Relaxed structures from a DFT study of one Au atom on free-standing pristine monolayer 1H-MoS2, at 2% biaxial tension

They can include metastable forms and reference structures, such as a clean host or a free molecule. Learned potentials proposed many of the starting structures, and made any amorphous part.

A slab (AuMo27S54, net moment 1 μB), relaxed in r2SCAN+rVV10:
82
Lattice="14.5613 8.407 0 -14.5613 8.407 0 0 0 17" pbc="T T F"
S -1.617 0.937 5.834
S 1.624 0.938 5.835
S -6.473 3.74 5.838
S -3.238 3.743 5.835
S 0.005 3.743 5.835
S 3.239 3.74 5.838
S 6.474 3.74 5.838
S -11.325 6.542 5.839
S -8.09 6.542 5.838
S -4.854 6.543 5.838
S -1.617 6.54 5.838
S 1.62 6.543 5.838
S 4.856 6.542 5.838
S 8.092 6.542 5.839
S 11.324 6.537 5.833
S -9.704 9.344 5.838
S -6.471 9.343 5.838
S -3.235 9.342 5.838
S 0.001 9.342 5.838
S 3.237 9.344 5.838
S 6.47 9.344 5.838
S 9.703 9.344 5.834
S -4.854 12.144 5.837
S -1.617 12.144 5.837
S 1.62 12.144 5.838
S 4.853 12.146 5.838
S 0.003 14.944 5.834
Mo -3.243 1.874 7.367
Mo 0.009 1.875 7.367
Mo 3.241 1.871 7.374
Mo -8.09 4.674 7.375
Mo -4.855 4.675 7.374
Mo -1.617 4.671 7.374
Mo 1.621 4.676 7.374
Mo 4.857 4.674 7.375
Mo 8.092 4.673 7.375
Mo -12.944 7.477 7.374
Mo -9.707 7.476 7.375
Mo -6.471 7.476 7.375
Mo -3.235 7.475 7.375
Mo 0.002 7.475 7.375
Mo 3.238 7.476 7.375
Mo 6.473 7.476 7.375
Mo 9.71 7.476 7.375
Mo -8.088 10.278 7.375
Mo -4.853 10.277 7.375
Mo -1.617 10.276 7.374
Mo 1.619 10.277 7.375
Mo 4.854 10.278 7.375
Mo 8.087 10.278 7.374
Mo -3.236 13.077 7.373
Mo 0.002 13.077 7.374
Mo 3.236 13.08 7.375
Mo -1.618 15.874 7.366
S 1.622 0.938 8.912
S -6.473 3.74 8.911
S -3.237 3.74 8.912
S 0.004 3.741 8.912
S 3.239 3.74 8.911
S 6.474 3.74 8.912
S -11.326 6.542 8.911
S -8.089 6.542 8.912
S -4.854 6.542 8.912
S -1.617 6.539 8.911
S 1.62 6.542 8.912
S 4.856 6.542 8.912
S 8.092 6.542 8.912
S 11.328 6.539 8.912
S -9.705 9.344 8.912
S -6.47 9.344 8.912
S -3.235 9.343 8.912
S 0.001 9.343 8.912
S 3.237 9.344 8.912
S 6.471 9.344 8.912
S 9.706 9.346 8.912
S 12.941 9.339 8.879
S -4.852 12.145 8.912
S -1.617 12.144 8.911
S 1.619 12.145 8.912
S 4.854 12.146 8.912
S -0.001 14.946 8.912
Au 12.784 9.139 11.167

A slab (AuMo27S54, net moment 1 μB), relaxed in r2SCAN+rVV10:
82
Lattice="14.5613 8.407 0 -14.5613 8.407 0 0 0 17" pbc="T T F"
S -3.221 3.728 5.83
S 0.021 3.728 5.83
S 3.256 3.726 5.833
S -8.073 6.527 5.834
S -4.837 6.528 5.834
S -1.6 6.526 5.835
S 1.637 6.528 5.833
S 4.873 6.527 5.834
S 8.109 6.527 5.834
S -12.92 9.329 5.829
S -9.687 9.329 5.833
S -6.454 9.329 5.834
S -3.218 9.328 5.834
S 0.018 9.328 5.834
S 3.254 9.329 5.834
S 6.488 9.329 5.834
S 9.72 9.33 5.83
S 12.961 9.329 5.829
S -8.07 12.132 5.834
S -4.836 12.129 5.834
S -1.6 12.128 5.834
S 1.637 12.129 5.834
S 4.87 12.132 5.834
S 8.105 12.133 5.834
S -3.219 14.929 5.83
S 0.019 14.929 5.83
S 3.253 14.934 5.834
Mo -3.225 1.861 7.362
Mo 0.025 1.86 7.362
Mo -4.838 4.661 7.37
Mo -1.6 4.656 7.37
Mo 1.638 4.661 7.369
Mo 4.873 4.659 7.37
Mo -9.69 7.462 7.371
Mo -6.455 7.461 7.371
Mo -3.218 7.46 7.371
Mo 0.018 7.46 7.371
Mo 3.255 7.461 7.371
Mo 6.49 7.462 7.371
Mo 9.727 7.462 7.37
Mo -11.304 10.264 7.369
Mo -8.071 10.264 7.371
Mo -4.836 10.262 7.371
Mo -1.6 10.261 7.371
Mo 1.636 10.262 7.371
Mo 4.871 10.264 7.371
Mo 8.104 10.264 7.37
Mo -6.453 13.065 7.371
Mo -3.219 13.062 7.37
Mo 0.019 13.062 7.37
Mo 3.253 13.065 7.371
Mo 6.488 13.066 7.371
Mo -1.6 15.86 7.363
Mo 1.634 15.869 7.37
S -1.599 0.924 8.874
S -6.456 3.725 8.907
S -3.22 3.725 8.907
S 0.02 3.724 8.907
S 3.256 3.725 8.906
S -8.073 6.527 8.908
S -4.837 6.527 8.908
S -1.6 6.524 8.907
S 1.637 6.527 8.908
S 4.873 6.527 8.908
S 8.11 6.528 8.907
S -12.924 9.331 8.907
S -9.689 9.33 8.907
S -6.454 9.329 8.908
S -3.218 9.328 8.908
S 0.018 9.328 8.908
S 3.254 9.329 8.908
S 6.488 9.329 8.908
S 9.724 9.331 8.907
S -8.071 12.132 8.908
S -4.836 12.13 8.908
S -1.6 12.129 8.907
S 1.636 12.13 8.908
S 4.871 12.132 8.908
S -3.218 14.931 8.908
S 0.018 14.931 8.908
S 3.252 14.935 8.907
Au -1.553 0.998 11.171

A slab (AuMo27S54, net moment 1 μB), relaxed in r2SCAN+rVV10:
82
Lattice="14.5613 8.407 0 -14.5613 8.407 0 0 0 17" pbc="T T F"
S 1.6 0.927 5.83
S -3.256 3.731 5.835
S -0.021 3.733 5.832
S 3.221 3.733 5.832
S 6.456 3.731 5.836
S -8.109 6.533 5.836
S -4.873 6.533 5.835
S -1.637 6.533 5.835
S 1.6 6.531 5.836
S 4.837 6.534 5.835
S 8.073 6.533 5.836
S 11.308 6.532 5.836
S -9.721 9.336 5.832
S -6.488 9.335 5.835
S -3.254 9.334 5.835
S -0.018 9.333 5.835
S 3.218 9.333 5.835
S 6.453 9.334 5.835
S 9.687 9.334 5.835
S 12.92 9.335 5.831
S -4.871 12.137 5.836
S -1.637 12.135 5.835
S 1.6 12.134 5.835
S 4.836 12.135 5.835
S 8.07 12.137 5.835
S -0.02 14.934 5.831
S 3.219 14.934 5.832
Mo -0.026 1.865 7.364
Mo 3.225 1.865 7.365
Mo -4.874 4.665 7.372
Mo -1.638 4.666 7.371
Mo 1.6 4.662 7.371
Mo 4.838 4.666 7.371
Mo 8.073 4.665 7.372
Mo -9.727 7.467 7.371
Mo -6.49 7.467 7.372
Mo -3.255 7.466 7.372
Mo -0.019 7.465 7.372
Mo 3.218 7.465 7.372
Mo 6.454 7.467 7.372
Mo 9.69 7.467 7.372
Mo 12.927 7.467 7.372
Mo -8.104 10.269 7.371
Mo -4.871 10.269 7.372
Mo -1.636 10.267 7.372
Mo 1.6 10.266 7.372
Mo 4.835 10.267 7.372
Mo 8.07 10.269 7.372
Mo 11.304 10.269 7.37
Mo -3.253 13.071 7.372
Mo -0.019 13.068 7.37
Mo 3.218 13.068 7.371
Mo 6.453 13.071 7.372
Mo 1.599 15.865 7.364
S 1.596 0.925 8.877
S -3.256 3.73 8.908
S -0.021 3.73 8.909
S 3.22 3.731 8.909
S 6.455 3.731 8.908
S -8.11 6.533 8.908
S -4.873 6.532 8.909
S -1.637 6.532 8.909
S 1.6 6.53 8.908
S 4.837 6.533 8.909
S 8.073 6.533 8.909
S 11.309 6.533 8.909
S -9.723 9.336 8.909
S -6.488 9.335 8.909
S -3.254 9.334 8.909
S -0.018 9.333 8.909
S 3.218 9.333 8.909
S 6.453 9.334 8.909
S 9.688 9.335 8.909
S 12.923 9.336 8.909
S -4.871 12.137 8.909
S -1.636 12.135 8.909
S 1.599 12.135 8.908
S 4.836 12.136 8.909
S 8.07 12.137 8.909
S -0.017 14.936 8.909
S 3.217 14.937 8.909
Au 1.435 0.84 11.17

A slab (AuMo27S54, net moment 1 μB), relaxed in r2SCAN+rVV10:
82
Lattice="14.5613 8.407 0 -14.5613 8.407 0 0 0 17" pbc="T T F"
S -3.24 3.716 5.831
S 0.001 3.715 5.83
S 3.241 3.716 5.832
S -8.09 6.518 5.835
S -4.855 6.519 5.835
S -1.62 6.521 5.831
S 1.622 6.521 5.832
S 4.857 6.519 5.836
S 8.091 6.518 5.836
S -12.941 9.315 5.831
S -9.708 9.32 5.836
S -6.472 9.32 5.835
S -3.236 9.321 5.835
S 0.001 9.318 5.836
S 3.238 9.321 5.835
S 6.474 9.32 5.836
S 9.709 9.32 5.836
S 12.942 9.315 5.831
S -8.087 12.122 5.835
S -4.853 12.122 5.835
S -1.617 12.121 5.835
S 1.619 12.121 5.835
S 4.854 12.122 5.835
S 8.088 12.122 5.835
S -3.236 14.922 5.835
S 0.001 14.922 5.835
S 3.237 14.923 5.835
Mo 0 1.839 7.364
Mo -4.856 4.65 7.37
Mo 4.858 4.65 7.371
Mo -1.625 4.653 7.364
Mo 1.626 4.653 7.365
Mo 0.001 7.449 7.371
Mo -9.708 7.451 7.372
Mo -6.473 7.452 7.372
Mo -3.237 7.454 7.371
Mo 3.239 7.454 7.371
Mo 6.474 7.452 7.372
Mo 9.709 7.451 7.372
Mo -11.326 10.255 7.371
Mo -8.089 10.255 7.372
Mo -4.854 10.254 7.372
Mo -1.618 10.253 7.372
Mo 1.619 10.253 7.372
Mo 4.855 10.254 7.372
Mo 8.091 10.255 7.372
Mo 11.328 10.255 7.371
Mo -6.47 13.057 7.372
Mo -3.235 13.055 7.372
Mo 0.001 13.054 7.372
Mo 3.236 13.055 7.372
Mo 6.472 13.057 7.372
Mo -1.618 15.855 7.37
Mo 1.619 15.856 7.371
S -3.237 3.717 8.909
S -0.003 3.712 8.877
S 3.239 3.716 8.909
S -8.09 6.518 8.909
S -4.855 6.518 8.908
S -1.62 6.518 8.909
S 1.621 6.519 8.909
S 4.856 6.519 8.908
S 8.091 6.518 8.909
S -12.944 9.317 8.909
S -9.709 9.321 8.908
S -6.472 9.32 8.909
S -3.236 9.32 8.909
S 0.001 9.318 8.908
S 3.237 9.321 8.909
S 6.473 9.32 8.909
S 9.71 9.321 8.909
S 12.945 9.317 8.909
S -8.087 12.122 8.909
S -4.853 12.122 8.909
S -1.617 12.121 8.909
S 1.619 12.121 8.909
S 4.854 12.122 8.909
S 8.089 12.123 8.909
S -3.235 14.923 8.909
S 0 14.922 8.908
S 3.236 14.923 8.909
Au -0.145 3.604 11.17

A slab (AuMo27S54, net moment 1 μB), relaxed in r2SCAN+rVV10:
82
Lattice="14.5613 8.407 0 -14.5613 8.407 0 0 0 17" pbc="T T F"
Au 11.325 6.837 5.834
S -1.616 0.953 8.088
S 1.619 0.954 8.09
S -6.473 3.756 8.089
S -3.236 3.753 8.089
S 0.001 3.756 8.089
S 3.236 3.755 8.089
S 6.473 3.756 8.09
S -11.325 6.558 8.089
S -8.09 6.557 8.089
S -4.854 6.556 8.089
S -1.618 6.556 8.089
S 1.618 6.557 8.089
S 4.852 6.558 8.089
S 8.088 6.559 8.088
S 11.325 6.563 8.119
S -9.707 9.36 8.089
S -6.473 9.358 8.088
S -3.236 9.357 8.09
S 0 9.358 8.088
S 3.234 9.36 8.089
S 6.469 9.361 8.09
S 9.704 9.36 8.088
S -4.855 12.158 8.088
S -1.618 12.158 8.088
S 1.616 12.163 8.09
S 4.852 12.162 8.089
S 0.001 14.966 8.088
Mo -3.236 1.885 9.626
Mo 0.002 1.889 9.628
Mo 3.237 1.888 9.626
Mo -8.091 4.689 9.626
Mo -4.855 4.688 9.626
Mo -1.618 4.688 9.626
Mo 1.618 4.689 9.626
Mo 4.854 4.69 9.626
Mo 8.091 4.69 9.626
Mo -12.941 7.492 9.627
Mo -9.708 7.492 9.626
Mo -6.472 7.49 9.626
Mo -3.236 7.489 9.626
Mo 0 7.49 9.626
Mo 3.235 7.492 9.626
Mo 6.469 7.492 9.627
Mo 9.7 7.496 9.633
Mo 12.949 7.496 9.633
Mo -8.089 10.293 9.626
Mo -4.856 10.29 9.626
Mo -1.617 10.29 9.626
Mo 1.616 10.293 9.626
Mo 4.852 10.295 9.626
Mo 8.087 10.296 9.628
Mo -3.236 13.087 9.633
Mo -0.003 13.097 9.626
Mo 3.235 13.097 9.626
S -1.616 0.957 11.166
S 1.62 0.954 11.163
S -6.474 3.757 11.163
S -3.236 3.754 11.162
S 0.001 3.757 11.163
S 3.237 3.756 11.163
S 6.472 3.755 11.162
S -11.325 6.558 11.163
S -8.09 6.557 11.163
S -4.854 6.556 11.162
S -1.618 6.556 11.162
S 1.618 6.557 11.163
S 4.852 6.558 11.163
S 8.084 6.558 11.166
S 11.325 6.557 11.166
S -9.707 9.36 11.163
S -6.473 9.357 11.163
S -3.236 9.357 11.162
S 0 9.357 11.163
S 3.234 9.36 11.163
S 6.469 9.361 11.163
S 9.704 9.364 11.166
S -4.855 12.157 11.166
S -1.618 12.157 11.166
S 1.616 12.162 11.162
S 4.852 12.163 11.163
S 0.004 14.965 11.166
